Relaxed point defects in VTa2B4 (Immm)

Each is one defect in a periodic cell, named by the atoms that it adds and removes. Nearby atoms may have rearranged, and its site needn't be the most stable one. Unless it was free, the lattice is the bulk crystal's, which may come from another functional.

One interstitial H atom (B16HTa8V4), relaxed in r2SCAN with the lattice free:
29
Lattice="0 6.4628 0.0006 6.166 -3.2314 -0.0014 13.8748 -1.6163 -6.9548" pbc="T T T"
B 12.333 -0.003 -6.116
B 15.414 -0.003 -6.105
B 12.333 3.23 -6.105
B 15.424 3.23 -6.104
B 10.787 -0.003 -5.166
B 13.884 -0.002 -5.167
B 10.779 3.229 -5.198
B 13.892 3.228 -5.199
Ta 12.335 -1.591 -4.432
Ta 9.252 1.613 -4.402
Ta 12.335 1.586 -4.431
Ta 9.252 4.845 -4.402
H 12.335 -3.234 -3.518
Ta 10.793 -0.003 -2.56
Ta 7.71 3.229 -2.559
Ta 10.768 -3.234 -2.532
Ta 7.734 -0.002 -2.531
B 6.168 -1.639 -1.769
B 9.251 -1.618 -1.801
B 6.168 1.634 -1.765
B 9.251 1.613 -1.804
B 4.625 -1.625 -0.862
B 7.712 -1.624 -0.859
B 4.625 1.618 -0.858
B 7.713 1.618 -0.859
V 3.083 -0.004 -0.004
V 0.004 3.229 -0.002
V 3.083 3.231 -0.003
V 6.17 3.23 -0.004
